Relaxed point defects in CuAl2 (Fm-3m)

Each is one defect in a periodic cell, named by the atoms that it adds and removes. Nearby atoms may have rearranged, and its site needn't be the most stable one. Unless it was free, the lattice is the bulk crystal's, which may come from another functional.

One interstitial H atom (Al32Cu16H), relaxed in r2SCAN with the lattice free:
49
Lattice="-5.7453 5.7309 5.7453 -5.7453 -5.7309 5.7452 5.7453 -5.7309 5.7452" pbc="T T T"
Al -1.423 -1.452 4.287
Al 1.446 -1.452 4.287
Al -1.426 1.415 4.302
Cu -2.854 -2.889 5.721
Cu 2.878 -2.889 5.721
Cu 0.012 -0.022 5.721
Cu -2.868 2.856 5.721
Al -1.426 1.415 7.14
Al -4.249 -4.295 7.206
Al -1.407 -4.316 7.16
Al 1.431 -4.316 7.16
Al 4.272 -4.295 7.206
Al -4.302 -1.457 7.153
Al -1.423 -1.452 7.155
Al 1.446 -1.452 7.155
Al -4.299 1.422 7.156
Cu -2.849 -5.752 8.606
Cu 2.872 -5.752 8.606
Cu -5.733 -2.889 8.6
Cu 0.012 -2.875 8.601
Cu -2.873 -0.021 8.582
Cu -5.733 2.856 8.587
Al -1.42 -7.188 10.035
Al 1.443 -7.188 10.035
Al -4.295 -4.316 10.047
Al -1.422 -4.309 10.032
Al 1.446 -4.309 10.032
Al -7.167 -1.452 10.032
Al -4.3 -1.452 10.032
Al -1.43 -1.442 10.025
Al -7.153 1.415 10.028
Al -4.314 1.415 10.028
Al -1.473 1.436 9.982
H 0.012 -9.93 11.467
Cu 0.012 -5.747 11.467
Cu -2.854 -2.875 11.467
Cu -5.733 -0.022 11.467
Cu 0.012 -0.024 11.467
Al -1.42 -7.188 12.898
Al -4.295 -4.316 12.886
Al -1.422 -4.309 12.901
Al -7.167 -1.452 12.901
Al -4.3 -1.452 12.901
Al -10.037 -1.442 12.908
Al -1.43 -1.442 12.908
Cu -2.849 -5.752 14.327
Cu -5.733 -2.889 14.333
Al -4.249 -4.295 15.727
Al -4.292 -7.173 15.77
